Relaxed surfaces of Sr2Pt7AlAs3 (I-4m2)

Miller indices refer to the conventional cell with roughly a = 4.2 Å, c = 28.0 Å. A slab's termination, or an adsorbate's site, needn't be the most stable one. Unless it was free, the lattice is the bulk crystal's, which may come from another functional.

A (001) slab (2 Al, 6 As, 14 Pt and 4 Sr atoms), relaxed in r2SCAN with the first 14 atoms held:
26
Lattice="5.8723 0 0 0 5.8723 0 0 0 29.4132" pbc="T T F"
Pt 0 0 11.436
Pt 2.936 2.936 11.436
Sr 2.936 0 12.576
Sr 0 2.936 12.576
As 0 0 13.877
As 2.936 2.936 13.877
Pt 1.468 1.468 15.296
Pt 4.404 4.404 15.296
Pt 4.404 1.468 15.353
Pt 1.468 4.404 15.353
Pt 0 0 17.145
Al 2.936 0 17.145
Al 0 2.936 17.145
Pt 2.936 2.936 17.145
Sr 1.638 1.299 8.596
Pt 5.491 3.317 8.963
Pt 3.673 5.136 9.566
As 4.428 1.489 10.029
As 1.447 4.381 10.029
Pt 1.47 1.466 18.959
Pt 4.406 1.469 18.952
Pt 1.467 4.402 18.952
Pt 4.404 4.404 18.952
As 2.937 2.935 20.411
As 0.001 5.872 20.411
Sr 0.001 2.936 21.365

A (001) slab with CO added as an adsorbate (2 Al, 6 As, 1 C, 1 O, 14 Pt and 4 Sr atoms), relaxed in r2SCAN with the first 21 atoms held:
28
Lattice="5.8723 0 0 0 5.8723 0 0 0 29.4132" pbc="T T F"
Sr 0.001 2.936 6.798
As 2.937 2.935 7.752
As 0.001 5.872 7.752
Pt 1.47 1.466 9.205
Pt 4.406 1.469 9.211
Pt 1.467 4.402 9.211
Pt 4.404 4.404 9.211
Pt 0 0 11.019
Al 2.936 0 11.019
Al 0 2.936 11.019
Pt 2.936 2.936 11.019
Pt 4.404 1.468 12.811
Pt 1.468 4.404 12.811
Pt 1.468 1.468 12.867
Pt 4.404 4.404 12.867
As 0 0 14.286
As 2.936 2.936 14.286
Sr 2.936 0 15.587
Sr 0 2.936 15.587
Pt 0 0 16.727
Pt 2.936 2.936 16.727
As 4.438 1.449 18.113
As 1.448 4.438 18.111
Pt 5.331 3.426 19.137
Pt 3.423 5.33 19.136
Sr 1.928 1.929 19.978
C 3.947 3.948 20.486
O 3.468 3.466 21.485

A (001) slab with CO added as an adsorbate (2 Al, 6 As, 1 C, 1 O, 14 Pt and 4 Sr atoms), relaxed in r2SCAN with the first 21 atoms held:
28
Lattice="5.8723 0 0 0 5.8723 0 0 0 29.4132" pbc="T T F"
Sr 0.001 2.936 6.798
As 2.937 2.935 7.752
As 0.001 5.872 7.752
Pt 1.47 1.466 9.205
Pt 4.406 1.469 9.211
Pt 1.467 4.402 9.211
Pt 4.404 4.404 9.211
Pt 0 0 11.019
Al 2.936 0 11.019
Al 0 2.936 11.019
Pt 2.936 2.936 11.019
Pt 4.404 1.468 12.811
Pt 1.468 4.404 12.811
Pt 1.468 1.468 12.867
Pt 4.404 4.404 12.867
As 0 0 14.286
As 2.936 2.936 14.286
Sr 2.936 0 15.587
Sr 0 2.936 15.587
Pt 0 0 16.727
Pt 2.936 2.936 16.727
As 1.396 4.323 18.043
As 4.465 1.576 18.156
Pt 3.628 5.17 18.433
Pt 5.414 3.395 19.521
Sr 1.613 1.248 19.628
C 5.837 4.56 20.885
O 0.408 5.434 21.53

A (001) slab (2 Al, 6 As, 14 Pt and 4 Sr atoms), relaxed in r2SCAN with the first 21 atoms held:
26
Lattice="5.8723 0 0 0 5.8723 0 0 0 29.4132" pbc="T T F"
Sr 0.001 2.936 6.798
As 2.937 2.935 7.752
As 0.001 5.872 7.752
Pt 1.47 1.466 9.205
Pt 4.406 1.469 9.211
Pt 1.467 4.402 9.211
Pt 4.404 4.404 9.211
Pt 0 0 11.019
Al 2.936 0 11.019
Al 0 2.936 11.019
Pt 2.936 2.936 11.019
Pt 4.404 1.468 12.811
Pt 1.468 4.404 12.811
Pt 1.468 1.468 12.867
Pt 4.404 4.404 12.867
As 0 0 14.286
As 2.936 2.936 14.286
Sr 2.936 0 15.587
Sr 0 2.936 15.587
Pt 0 0 16.727
Pt 2.936 2.936 16.727
As 4.381 1.446 18.136
As 1.488 4.429 18.135
Pt 5.132 3.675 18.587
Pt 3.316 5.491 19.205
Sr 1.3 1.642 19.563
